Relaxed point defects in SrO (P63/mmc)

Each is one defect in a periodic cell, named by the atoms that it adds and removes. Nearby atoms may have rearranged, and its site needn't be the most stable one. Unless it was free, the lattice is the bulk crystal's, which may come from another functional.

N in place of one O atom (NO23Sr24, charge +1, atomic moments summing to 1.4 μB), relaxed in r2SCAN:
48
Lattice="-4.27 7.3958 -5.1448 4.27 7.3958 5.1448 8.5399 0 -5.1448" pbc="T T T"
Sr 4.272 4.927 -6.435
O 2.117 6.14 -6.434
O 6.426 6.145 -6.438
Sr 1.992 8.559 -6.423
Sr 6.549 8.565 -6.446
N 4.274 9.886 -6.433
Sr 8.556 2.464 -3.974
Sr 4.275 2.478 -3.87
O 0 4.932 -3.864
O 4.284 4.926 -3.863
Sr -2.153 6.146 -3.874
Sr 2.154 6.144 -3.851
Sr 6.395 6.162 -3.869
O 2.139 8.622 -3.876
O 6.372 8.649 -3.902
Sr 0 9.875 -3.864
Sr 8.537 9.873 -3.855
O 4.275 12.299 -3.898
O 8.528 12.321 -3.864
Sr 6.418 13.558 -3.857
O 6.439 1.254 -3.824
O 8.538 4.906 -3.83
O -2.141 8.623 -3.847
Sr 4.255 9.857 -3.751
Sr 2.138 1.216 -1.311
O 0.006 2.465 -1.287
O 4.238 2.456 -1.287
Sr 0.012 4.937 -1.309
Sr 4.27 4.928 -1.291
Sr 8.547 5.078 -1.291
O 2.135 6.16 -1.284
O 6.408 6.191 -1.297
O 10.677 6.196 -1.286
Sr 2.134 8.612 -1.27
Sr 6.42 8.633 -1.271
Sr 10.665 8.636 -1.309
O 0.033 9.851 -1.295
O 4.268 9.858 -1.294
O 8.542 9.854 -1.29
Sr 0.002 12.324 -1.291
Sr 4.26 12.33 -1.272
O 2.138 13.554 -1.296
O 4.27 4.927 1.281
Sr 2.146 6.153 1.274
Sr 6.397 6.15 1.288
O 2.135 8.625 1.285
O 6.408 8.623 1.279
Sr 4.272 9.863 1.281

N in place of one O atom (NO23Sr24, atomic moments summing to 0.6 μB), relaxed in r2SCAN:
48
Lattice="-4.27 7.3958 -5.1448 4.27 7.3958 5.1448 8.5399 0 -5.1448" pbc="T T T"
Sr 4.272 4.935 -6.435
O 2.133 6.159 -6.434
O 6.412 6.158 -6.437
Sr 2.064 8.619 -6.436
Sr 6.479 8.617 -6.435
N 4.27 9.889 -6.435
O 6.392 1.227 -3.873
Sr 4.268 2.475 -3.87
Sr 8.542 2.464 -3.921
O 0.001 4.936 -3.864
O 4.277 4.935 -3.863
O 8.542 4.931 -3.876
Sr -2.141 6.158 -3.865
Sr 2.144 6.159 -3.861
Sr 6.411 6.162 -3.863
O -2.123 8.617 -3.872
O 2.125 8.618 -3.853
O 6.418 8.623 -3.855
Sr 0.001 9.867 -3.863
Sr 8.543 9.871 -3.856
O 8.535 12.33 -3.863
Sr 6.4 13.558 -3.863
Sr 4.269 9.86 -3.805
O 4.271 12.327 -3.849
Sr 2.128 1.226 -1.298
O -0.003 2.461 -1.313
O 4.247 2.466 -1.292
Sr 0.005 4.928 -1.3
Sr 4.277 4.932 -1.291
Sr 8.541 4.934 -1.29
O 2.139 6.159 -1.29
O 6.417 6.167 -1.289
O 10.666 6.168 -1.293
Sr 2.146 8.623 -1.283
Sr 6.415 8.625 -1.285
Sr 10.667 8.625 -1.297
O 0.026 9.861 -1.29
O 4.277 9.858 -1.267
O 8.541 9.867 -1.29
Sr -0.004 12.328 -1.29
Sr 4.269 12.325 -1.281
O 2.134 13.554 -1.289
O 4.271 4.929 1.281
Sr 2.136 6.153 1.28
Sr 6.407 6.153 1.284
O 2.129 8.622 1.282
O 6.413 8.621 1.282
Sr 4.271 9.858 1.282

N in place of one O atom (NO53Sr54, charge -1), relaxed in r2SCAN:
108
Lattice="-6.405 -11.0937 0 -12.8099 0 0 0 0 -15.4344" pbc="T T T"
O -17.039 -9.885 -14.191
O -12.811 -9.865 -14.157
O -8.574 -9.878 -14.191
O -14.937 -6.157 -14.155
O -10.681 -6.16 -14.155
O -6.406 -6.121 -14.192
O -12.812 -2.47 -14.155
O -8.536 -2.463 -14.158
O -4.271 -2.465 -14.158
Sr -14.946 -8.626 -14.143
Sr -10.676 -8.629 -14.143
Sr -6.4 -8.629 -14.116
Sr -12.808 -4.929 -14.143
Sr -8.541 -4.931 -14.143
Sr -4.271 -4.933 -14.144
Sr -10.677 -1.234 -14.143
Sr -6.403 -1.234 -14.149
Sr -2.136 -1.229 -14.143
Sr -17.086 -9.855 -11.576
Sr -12.807 -9.865 -11.576
Sr -8.539 -9.863 -11.576
O -14.909 -8.618 -11.576
O -10.71 -8.612 -11.576
N -6.41 -8.628 -11.576
Sr -14.949 -6.168 -11.576
Sr -10.674 -6.162 -11.576
Sr -6.4 -6.166 -11.576
O -12.814 -4.928 -11.576
O -8.569 -4.909 -11.576
O -4.239 -4.904 -11.577
Sr -12.806 -2.458 -11.576
Sr -8.536 -2.466 -11.576
Sr -4.276 -2.461 -11.576
O -10.667 -1.267 -11.576
O -2.141 -1.273 -11.576
O -6.408 -1.233 -11.576
O -17.039 -9.885 -8.961
O -12.811 -9.866 -8.995
O -8.574 -9.879 -8.962
Sr -14.945 -8.626 -9.01
Sr -10.675 -8.63 -9.01
Sr -6.4 -8.63 -9.037
O -14.937 -6.157 -8.998
O -10.681 -6.16 -8.997
O -6.408 -6.122 -8.962
Sr -12.809 -4.929 -9.009
Sr -8.542 -4.93 -9.01
Sr -4.273 -4.934 -9.009
O -12.812 -2.471 -8.998
O -8.536 -2.462 -8.995
O -4.271 -2.465 -8.995
Sr -10.677 -1.234 -9.01
Sr -6.403 -1.234 -9.004
Sr -2.136 -1.229 -9.009
Sr -17.082 -9.86 -6.435
Sr -12.809 -9.862 -6.433
Sr -8.539 -9.861 -6.435
O -14.937 -8.624 -6.425
O -10.683 -8.623 -6.425
O -6.406 -8.63 -6.4
Sr -14.945 -6.163 -6.435
Sr -10.675 -6.162 -6.435
Sr -6.404 -6.167 -6.435
O -12.811 -4.929 -6.43
O -8.548 -4.928 -6.425
O -4.262 -4.928 -6.425
Sr -12.81 -2.463 -6.435
Sr -8.54 -2.467 -6.432
Sr -4.27 -2.466 -6.432
O -10.675 -1.242 -6.425
O -6.406 -1.234 -6.428
O -2.135 -1.242 -6.425
O -17.07 -9.866 -3.859
O -12.809 -9.863 -3.859
O -8.548 -9.867 -3.859
Sr -14.946 -8.628 -3.859
Sr -10.673 -8.627 -3.859
Sr -6.405 -8.63 -3.859
O -14.94 -6.161 -3.859
O -10.679 -6.16 -3.859
O -6.404 -6.154 -3.859
Sr -12.81 -4.929 -3.859
Sr -8.539 -4.933 -3.859
Sr -4.27 -4.933 -3.859
O -12.809 -2.468 -3.859
O -8.538 -2.466 -3.859
O -4.271 -2.465 -3.859
Sr -10.675 -1.232 -3.859
Sr -6.405 -1.233 -3.859
Sr -2.134 -1.233 -3.859
Sr -17.081 -9.859 -1.283
Sr -12.809 -9.861 -1.286
Sr -8.538 -9.86 -1.283
O -14.937 -8.623 -1.293
O -10.683 -8.622 -1.293
O -6.406 -8.63 -1.319
Sr -14.944 -6.163 -1.283
Sr -10.675 -6.162 -1.284
Sr -6.404 -6.167 -1.283
O -12.81 -4.929 -1.288
O -8.548 -4.928 -1.293
O -4.262 -4.928 -1.294
Sr -12.81 -2.463 -1.283
Sr -8.54 -2.466 -1.286
Sr -4.27 -2.466 -1.286
O -10.675 -1.242 -1.293
O -6.405 -1.234 -1.29
O -2.135 -1.242 -1.293
